Relaxed surfaces of In2BiSe (I41/amd)

Miller indices refer to the conventional cell with roughly a = 6.1 Å, c = 12.2 Å. A slab's termination, or an adsorbate's site, needn't be the most stable one. Unless it was free, the lattice is the bulk crystal's, which may come from another functional.

A (100) slab with O added as an adsorbate (6 Bi, 12 In, 1 O and 6 Se atoms), relaxed in RPBE with the first 16 atoms held:
25
Lattice="6.2536 0 0 0 12.2634 0 0 0 20.7136" pbc="T T F"
Se 1.563 1.427 5.862
Se 4.69 10.836 5.862
In 4.69 1.4 6.045
Bi 4.69 4.627 6.018
Bi 1.563 7.636 6.018
In 1.563 10.863 6.045
In 1.563 4.29 6.16
In 4.69 7.973 6.16
Bi 4.69 1.533 9.107
In 1.563 1.702 9.107
Se 1.563 4.599 9.107
In 4.69 4.768 9.107
In 1.563 7.496 9.107
Se 4.69 7.665 9.107
In 4.69 10.561 9.107
Bi 1.563 10.73 9.107
In 1.486 11.259 12.045
In 4.558 1.689 12.104
In 1.332 4.256 12.05
Bi 4.455 4.854 12.216
In 4.71 9.026 12.221
Bi 1.979 7.489 12.258
O 0.568 9.308 12.547
Se 0.868 1.511 12.887
Se 3.874 11.473 13.238

A (100) slab with O added as an adsorbate (6 Bi, 12 In, 1 O and 6 Se atoms), relaxed in RPBE with the first 16 atoms held:
25
Lattice="6.2536 0 0 0 12.2634 0 0 0 20.7136" pbc="T T F"
Se 1.563 1.427 5.862
Se 4.69 10.836 5.862
In 4.69 1.4 6.045
Bi 4.69 4.627 6.018
Bi 1.563 7.636 6.018
In 1.563 10.863 6.045
In 1.563 4.29 6.16
In 4.69 7.973 6.16
Bi 4.69 1.533 9.107
In 1.563 1.702 9.107
Se 1.563 4.599 9.107
In 4.69 4.768 9.107
In 1.563 7.496 9.107
Se 4.69 7.665 9.107
In 4.69 10.561 9.107
Bi 1.563 10.73 9.107
In 2.19 4.15 11.956
Bi 5.053 4.682 12.135
Bi 1.368 7.805 12.108
In 4.494 7.951 12.086
In 5.007 1.37 12.154
In 1.928 11.202 12.151
Se 4.658 10.82 12.568
Se 1.458 1.565 12.771
O 1.064 5.77 12.752

A (100) slab with CO added as an adsorbate (6 Bi, 1 C, 12 In, 1 O and 6 Se atoms), relaxed in RPBE with the first 16 atoms held:
26
Lattice="6.2536 0 0 0 12.2634 0 0 0 20.7136" pbc="T T F"
Se 1.563 1.427 5.862
Se 4.69 10.836 5.862
In 4.69 1.4 6.045
Bi 4.69 4.627 6.018
Bi 1.563 7.636 6.018
In 1.563 10.863 6.045
In 1.563 4.29 6.16
In 4.69 7.973 6.16
Bi 4.69 1.533 9.107
In 1.563 1.702 9.107
Se 1.563 4.599 9.107
In 4.69 4.768 9.107
In 1.563 7.496 9.107
Se 4.69 7.665 9.107
In 4.69 10.561 9.107
Bi 1.563 10.73 9.107
In 4.953 1.421 12.15
In 1.547 4.284 12.081
In 4.716 7.978 12.078
In 1.321 10.843 12.148
Bi 4.662 4.637 12.188
Bi 1.6 7.621 12.189
Se 1.524 1.409 12.442
Se 4.736 10.851 12.428
C 3.765 0.823 16.477
O 3.121 0.031 16.984

A (100) slab (6 Bi, 12 In and 6 Se atoms), relaxed in RPBE with the first 16 atoms held:
24
Lattice="6.2536 0 0 0 12.2634 0 0 0 20.7136" pbc="T T F"
Se 1.563 1.427 5.862
Se 4.69 10.836 5.862
In 4.69 1.4 6.045
Bi 4.69 4.627 6.018
Bi 1.563 7.636 6.018
In 1.563 10.863 6.045
In 1.563 4.29 6.16
In 4.69 7.973 6.16
Bi 4.69 1.533 9.107
In 1.563 1.702 9.107
Se 1.563 4.599 9.107
In 4.69 4.768 9.107
In 1.563 7.496 9.107
Se 4.69 7.665 9.107
In 4.69 10.561 9.107
Bi 1.563 10.73 9.107
In 4.953 1.421 12.15
In 1.547 4.284 12.081
In 4.716 7.978 12.078
In 1.321 10.843 12.148
Bi 4.662 4.637 12.188
Bi 1.6 7.621 12.189
Se 1.524 1.409 12.442
Se 4.736 10.851 12.428

A (100) slab with CO added as an adsorbate (6 Bi, 1 C, 12 In, 1 O and 6 Se atoms), relaxed in RPBE with the first 16 atoms held:
26
Lattice="6.2536 0 0 0 12.2634 0 0 0 20.7136" pbc="T T F"
Se 1.563 1.427 5.862
Se 4.69 10.836 5.862
In 4.69 1.4 6.045
Bi 4.69 4.627 6.018
Bi 1.563 7.636 6.018
In 1.563 10.863 6.045
In 1.563 4.29 6.16
In 4.69 7.973 6.16
Bi 4.69 1.533 9.107
In 1.563 1.702 9.107
Se 1.563 4.599 9.107
In 4.69 4.768 9.107
In 1.563 7.496 9.107
Se 4.69 7.665 9.107
In 4.69 10.561 9.107
Bi 1.563 10.73 9.107
In 4.355 1.35 12.12
In 1.566 4.352 12.086
In 4.693 7.91 12.086
In 1.231 10.911 12.123
Bi 4.697 4.559 12.184
Bi 1.571 7.702 12.184
Se 1.617 1.407 12.492
Se 4.741 10.85 12.474
C 1.557 1.223 17.027
O 1.034 2.235 17.043

A (100) slab with OH added as an adsorbate (6 Bi, 1 H, 12 In, 1 O and 6 Se atoms), relaxed in RPBE with the first 16 atoms held:
26
Lattice="6.2536 0 0 0 12.2634 0 0 0 20.7136" pbc="T T F"
Se 1.563 1.427 5.862
Se 4.69 10.836 5.862
In 4.69 1.4 6.045
Bi 4.69 4.627 6.018
Bi 1.563 7.636 6.018
In 1.563 10.863 6.045
In 1.563 4.29 6.16
In 4.69 7.973 6.16
Bi 4.69 1.533 9.107
In 1.563 1.702 9.107
Se 1.563 4.599 9.107
In 4.69 4.768 9.107
In 1.563 7.496 9.107
Se 4.69 7.665 9.107
In 4.69 10.561 9.107
Bi 1.563 10.73 9.107
In 1.71 4.13 12.012
In 4.524 7.925 12.021
In 2.071 11.298 11.967
In 5.058 1.462 12.134
Bi 4.804 4.659 12.213
Bi 1.408 7.373 12.364
Se 4.658 10.891 12.395
Se 1.461 1.467 12.944
O 1.429 9.612 13.216
H 0.509 9.788 13.502

A (100) slab with OH added as an adsorbate (6 Bi, 1 H, 12 In, 1 O and 6 Se atoms), relaxed in RPBE with the first 16 atoms held:
26
Lattice="6.2536 0 0 0 12.2634 0 0 0 20.7136" pbc="T T F"
Se 1.563 1.427 5.862
Se 4.69 10.836 5.862
In 4.69 1.4 6.045
Bi 4.69 4.627 6.018
Bi 1.563 7.636 6.018
In 1.563 10.863 6.045
In 1.563 4.29 6.16
In 4.69 7.973 6.16
Bi 4.69 1.533 9.107
In 1.563 1.702 9.107
Se 1.563 4.599 9.107
In 4.69 4.768 9.107
In 1.563 7.496 9.107
Se 4.69 7.665 9.107
In 4.69 10.561 9.107
Bi 1.563 10.73 9.107
In 4.187 0.922 12.077
Bi 4.852 3.989 12.129
In 1.735 4.389 12.063
Bi 1.564 7.703 12.133
In 1.133 10.844 12.088
In 4.672 7.639 12.575
Se 1.619 1.179 12.716
Se 4.783 10.702 12.779
O 4.644 5.585 13.837
H 5.438 5.524 14.4
